Relaxed structures from a DFT study of GeH4 adsorbed on dried amorphous SiO2, with strained, exposed Si and 1.4 free OH per nm²

They can include metastable forms and reference structures, such as a clean host or a free molecule. Learned potentials proposed many of the starting structures, and made any amorphous part.

A slab (GeH12O58Si29), relaxed in r2SCAN+rVV10 with the first 34 atoms held:
100
Lattice="12.0481 0 0 -0.1842 12.0409 0 0 0 27" pbc="T T F"
H 6.495 8.504 5
H 1.397 2.37 5.221
H 5.891 4.253 5.189
H 11.44 11.547 5.236
O 0.269 11.591 5.618
O 0.771 2.226 5.933
O 8.161 3.645 6.092
H 10.633 4.226 6.212
Si 6.606 3.958 6.436
Si 6.571 8.685 6.449
Si 0.771 0.764 6.654
O 7.192 10.182 6.744
H 2.94 4.14 6.884
Si 9.444 3.98 7.027
O 5.941 2.668 7.147
O 7.549 7.546 7.092
O 5.076 8.57 7.086
O 2.237 0.405 7.21
O 6.488 5.182 7.481
O 9.145 0.083 7.704
O 11.695 0.874 7.784
O 9.067 5.368 7.81
O 3.884 10.753 7.875
O 9.703 2.679 7.951
Si 7.654 6.183 7.968
Si 7.948 10.878 8
Si 3.326 0.06 8.346
Si 10.2 1.178 8.301
Si 4.285 9.267 8.312
O 8.806 9.659 8.647
O 2.967 8.441 8.835
O 6.863 11.426 9.101
O 5.329 9.28 9.562
O 2.308 11.819 9.685
Si 2.979 4.292 8.354
O 3.065 5.884 8.525
Si 5.341 2.506 8.634
O 4.483 1.143 8.652
O 4.335 3.698 9.006
O 1.746 3.632 9.198
O 6.594 2.644 9.645
O 7.395 6.402 9.553
Si 2.858 7.042 9.603
O 10.467 1.077 9.869
O 1.397 6.803 10.27
Si 9.108 9.525 10.279
O 9.171 3.247 10.537
O 4.088 7.122 10.67
O 10.524 10.164 10.73
Si 7.071 11.624 10.682
Si 7.737 2.517 10.754
Si 1.371 3.321 10.758
O 9.012 7.994 10.786
O 8.119 0.938 10.855
Si 10.458 2.3 10.919
O 11.812 3.162 10.877
Si 7.737 7.005 11.017
Si 5.048 8.419 10.954
O 7.952 10.337 11.085
Si 2.029 0.292 11.162
O 2.093 1.934 11.231
O 6.446 7.858 11.523
O 0.313 11.911 11.496
O 5.792 11.929 11.642
O 1.787 4.632 11.662
Si 1.203 6.17 11.754
O 4.314 9.389 12.01
Si 11.335 10.759 12.012
O 8.063 5.886 12.145
O 7.22 2.972 12.188
O 10.216 1.603 12.337
O 2.823 11.637 12.255
O 11.746 6.11 12.353
O 0.222 9.557 12.567
O 1.946 7.308 12.677
H 4.74 4.457 12.903
Si 3.612 10.437 13.023
O 10.257 11.338 13.141
Si 9.33 0.529 13.226
Si 6.26 0.082 13.277
O 7.695 11.724 13.312
Si 1.204 8.578 13.417
Si 7.529 2.655 13.751
Si 8.275 5.705 13.765
O 2.475 9.556 13.868
O 4.854 11.175 13.862
O 6.25 1.581 13.985
Si 11.42 6.342 13.954
O 9.82 6.11 14.112
O 8.817 1.755 14.243
Ge 4.246 4.963 14.249
O 7.831 4.182 14.272
H 4.542 6.464 14.333
H 2.757 4.752 14.414
O 0.104 7.774 14.368
H 6.447 6.733 14.563
O 7.406 6.781 14.596
O 0.129 5.247 14.883
H 11.734 4.407 15.019
H 5.008 4.269 15.369

A slab (GeH12O58Si29), relaxed in r2SCAN+rVV10 with the first 34 atoms held:
100
Lattice="12.0481 0 0 -0.1842 12.0409 0 0 0 27" pbc="T T F"
H 6.495 8.504 5
H 1.397 2.37 5.221
H 5.891 4.253 5.189
H 11.44 11.547 5.236
O 0.269 11.591 5.618
O 0.771 2.226 5.933
O 8.161 3.645 6.092
H 10.633 4.226 6.212
Si 6.606 3.958 6.436
Si 6.571 8.685 6.449
Si 0.771 0.764 6.654
O 7.192 10.182 6.744
H 2.94 4.14 6.884
Si 9.444 3.98 7.027
O 5.941 2.668 7.147
O 7.549 7.546 7.092
O 5.076 8.57 7.086
O 2.237 0.405 7.21
O 6.488 5.182 7.481
O 9.145 0.083 7.704
O 11.695 0.874 7.784
O 9.067 5.368 7.81
O 3.884 10.753 7.875
O 9.703 2.679 7.951
Si 7.654 6.183 7.968
Si 7.948 10.878 8
Si 3.326 0.06 8.346
Si 10.2 1.178 8.301
Si 4.285 9.267 8.312
O 8.806 9.659 8.647
O 2.967 8.441 8.835
O 6.863 11.426 9.101
O 5.329 9.28 9.562
O 2.308 11.819 9.685
Si 2.98 4.296 8.354
O 3.076 5.888 8.518
Si 5.341 2.506 8.634
O 4.484 1.142 8.652
O 4.334 3.696 9.007
O 1.745 3.647 9.206
O 6.591 2.648 9.649
O 7.398 6.4 9.554
Si 2.862 7.04 9.601
O 10.47 1.079 9.869
O 1.402 6.79 10.264
Si 9.109 9.525 10.278
O 9.173 3.248 10.534
O 4.091 7.123 10.669
O 10.524 10.168 10.727
Si 7.072 11.624 10.681
O 8.121 0.938 10.847
Si 7.74 2.516 10.753
Si 1.372 3.325 10.763
O 9.014 7.995 10.786
Si 10.458 2.302 10.92
O 11.813 3.163 10.883
Si 7.738 7.007 11.018
Si 5.049 8.42 10.954
O 7.953 10.337 11.084
Si 2.03 0.296 11.161
O 2.096 1.937 11.227
O 6.449 7.862 11.519
O 0.313 11.918 11.494
O 5.794 11.93 11.641
O 1.786 4.632 11.679
Si 1.204 6.174 11.754
O 4.313 9.391 12.008
Si 11.336 10.764 12.008
O 8.066 5.891 12.149
O 7.234 2.964 12.194
O 10.209 1.605 12.337
O 11.743 6.118 12.346
O 2.824 11.641 12.255
O 0.223 9.564 12.564
O 1.941 7.323 12.665
H 4.716 4.258 12.77
Si 3.612 10.439 13.022
O 10.261 11.338 13.141
Si 9.333 0.525 13.228
Si 6.262 0.079 13.275
O 7.697 11.722 13.308
Si 1.202 8.586 13.414
Si 7.541 2.644 13.756
Si 8.272 5.695 13.767
Si 11.415 6.353 13.947
O 2.474 9.562 13.868
O 4.854 11.176 13.861
O 6.256 1.576 13.988
Ge 3.996 4.227 14.111
O 9.809 6.139 14.106
H 3.076 3.022 14.19
O 8.824 1.742 14.255
O 7.852 4.168 14.278
H 3.214 5.514 14.307
O 0.102 7.781 14.365
O 7.35 6.729 14.6
O 0.121 5.251 14.871
H 6.474 6.441 14.86
H 11.738 4.402 14.985
H 5.044 4.13 15.22

A slab (GeH12O58Si29), relaxed in r2SCAN+rVV10 with the first 34 atoms held:
100
Lattice="12.0481 0 0 -0.1842 12.0409 0 0 0 27" pbc="T T F"
H 6.495 8.504 5
H 1.397 2.37 5.221
H 5.891 4.253 5.189
H 11.44 11.547 5.236
O 0.269 11.591 5.618
O 0.771 2.226 5.933
O 8.161 3.645 6.092
H 10.633 4.226 6.212
Si 6.606 3.958 6.436
Si 6.571 8.685 6.449
Si 0.771 0.764 6.654
O 7.192 10.182 6.744
H 2.94 4.14 6.884
Si 9.444 3.98 7.027
O 5.941 2.668 7.147
O 7.549 7.546 7.092
O 5.076 8.57 7.086
O 2.237 0.405 7.21
O 6.488 5.182 7.481
O 9.145 0.083 7.704
O 11.695 0.874 7.784
O 9.067 5.368 7.81
O 3.884 10.753 7.875
O 9.703 2.679 7.951
Si 7.654 6.183 7.968
Si 7.948 10.878 8
Si 3.326 0.06 8.346
Si 10.2 1.178 8.301
Si 4.285 9.267 8.312
O 8.806 9.659 8.647
O 2.967 8.441 8.835
O 6.863 11.426 9.101
O 5.329 9.28 9.562
O 2.308 11.819 9.685
Si 2.979 4.293 8.354
O 3.066 5.885 8.524
Si 5.341 2.506 8.634
O 4.483 1.143 8.652
O 4.335 3.698 9.006
O 1.746 3.634 9.199
O 6.593 2.645 9.645
O 7.395 6.402 9.553
Si 2.858 7.042 9.603
O 10.468 1.078 9.869
O 1.397 6.803 10.269
Si 9.108 9.525 10.279
O 9.172 3.247 10.537
O 4.088 7.122 10.67
O 10.523 10.164 10.731
Si 7.071 11.624 10.682
Si 7.738 2.517 10.754
Si 1.371 3.321 10.759
O 9.012 7.994 10.785
O 8.12 0.938 10.852
Si 10.458 2.301 10.919
O 11.812 3.162 10.878
Si 7.738 7.005 11.016
Si 5.048 8.419 10.954
O 7.951 10.337 11.085
Si 2.029 0.293 11.162
O 2.093 1.934 11.23
O 6.446 7.857 11.523
O 0.313 11.911 11.496
O 5.793 11.93 11.642
O 1.787 4.633 11.663
Si 1.203 6.17 11.754
O 4.316 9.389 12.01
Si 11.335 10.76 12.013
O 8.064 5.885 12.143
O 7.222 2.97 12.188
O 10.215 1.603 12.337
O 2.824 11.637 12.255
O 11.746 6.111 12.353
O 0.222 9.558 12.568
O 1.946 7.309 12.676
H 4.713 4.337 12.889
Si 3.613 10.437 13.023
O 10.258 11.338 13.142
Si 9.331 0.529 13.227
Si 6.261 0.083 13.277
O 7.696 11.725 13.311
Si 1.204 8.579 13.417
Si 7.531 2.654 13.752
Si 8.276 5.706 13.764
O 2.476 9.556 13.868
O 4.854 11.176 13.862
O 6.252 1.581 13.986
Si 11.421 6.343 13.954
O 9.82 6.112 14.113
O 8.819 1.755 14.245
Ge 4.256 4.936 14.21
H 4.562 6.437 14.183
O 7.833 4.181 14.271
H 2.769 4.749 14.427
O 0.105 7.775 14.368
H 6.445 6.733 14.547
O 7.404 6.78 14.592
O 0.128 5.246 14.882
H 11.731 4.408 15.02
H 5.042 4.314 15.355

A slab (GeH12O58Si29), relaxed in r2SCAN+rVV10 with the first 34 atoms held:
100
Lattice="12.0481 0 0 -0.1842 12.0409 0 0 0 27" pbc="T T F"
H 6.495 8.504 5
H 1.397 2.37 5.221
H 5.891 4.253 5.189
H 11.44 11.547 5.236
O 0.269 11.591 5.618
O 0.771 2.226 5.933
O 8.161 3.645 6.092
H 10.633 4.226 6.212
Si 6.606 3.958 6.436
Si 6.571 8.685 6.449
Si 0.771 0.764 6.654
O 7.192 10.182 6.744
H 2.94 4.14 6.884
Si 9.444 3.98 7.027
O 5.941 2.668 7.147
O 7.549 7.546 7.092
O 5.076 8.57 7.086
O 2.237 0.405 7.21
O 6.488 5.182 7.481
O 9.145 0.083 7.704
O 11.695 0.874 7.784
O 9.067 5.368 7.81
O 3.884 10.753 7.875
O 9.703 2.679 7.951
Si 7.654 6.183 7.968
Si 7.948 10.878 8
Si 3.326 0.06 8.346
Si 10.2 1.178 8.301
Si 4.285 9.267 8.312
O 8.806 9.659 8.647
O 2.967 8.441 8.835
O 6.863 11.426 9.101
O 5.329 9.28 9.562
O 2.308 11.819 9.685
Si 2.978 4.296 8.356
O 3.07 5.888 8.524
Si 5.34 2.506 8.634
O 4.484 1.142 8.652
O 4.334 3.698 9.004
O 1.745 3.644 9.21
O 6.592 2.648 9.647
O 7.393 6.405 9.552
Si 2.864 7.042 9.608
O 10.465 1.077 9.869
O 1.41 6.795 10.284
Si 9.112 9.53 10.277
O 9.172 3.247 10.539
O 4.099 7.125 10.668
O 10.527 10.17 10.73
Si 7.07 11.625 10.681
Si 7.736 2.521 10.757
Si 1.373 3.324 10.77
O 9.017 7.999 10.784
O 8.114 0.941 10.856
Si 10.457 2.299 10.92
O 11.813 3.157 10.884
Si 7.742 7.009 11.011
Si 5.052 8.422 10.957
O 7.956 10.341 11.085
Si 2.031 0.293 11.16
O 2.099 1.933 11.227
O 6.459 7.874 11.525
O 0.314 11.918 11.498
O 5.793 11.927 11.645
O 1.788 4.626 11.685
Si 1.211 6.166 11.772
O 4.32 9.39 12.015
Si 11.339 10.764 12.014
O 8.073 5.898 12.142
O 7.224 2.976 12.193
O 2.829 11.637 12.25
O 10.205 1.595 12.332
O 11.747 6.11 12.358
O 0.227 9.561 12.563
O 1.945 7.311 12.692
Si 3.611 10.438 13.025
O 10.257 11.332 13.146
Si 9.33 0.523 13.229
Si 6.259 0.084 13.279
O 7.693 11.715 13.319
Si 1.201 8.582 13.423
Si 7.537 2.651 13.755
Si 8.257 5.693 13.762
H 0.429 2.454 13.853
O 2.473 9.563 13.87
O 4.854 11.176 13.866
O 6.256 1.58 13.987
Si 11.408 6.354 13.956
O 9.798 6.149 14.106
O 8.821 1.746 14.248
O 7.852 4.172 14.279
H 2.856 2.237 14.36
O 0.087 7.79 14.368
H 7.258 7.574 14.452
O 7.229 6.625 14.591
H 1.301 0.327 14.753
Ge 1.458 1.841 14.799
O 0.109 5.268 14.898
H 11.766 4.394 14.968
H 1.182 2.336 16.21
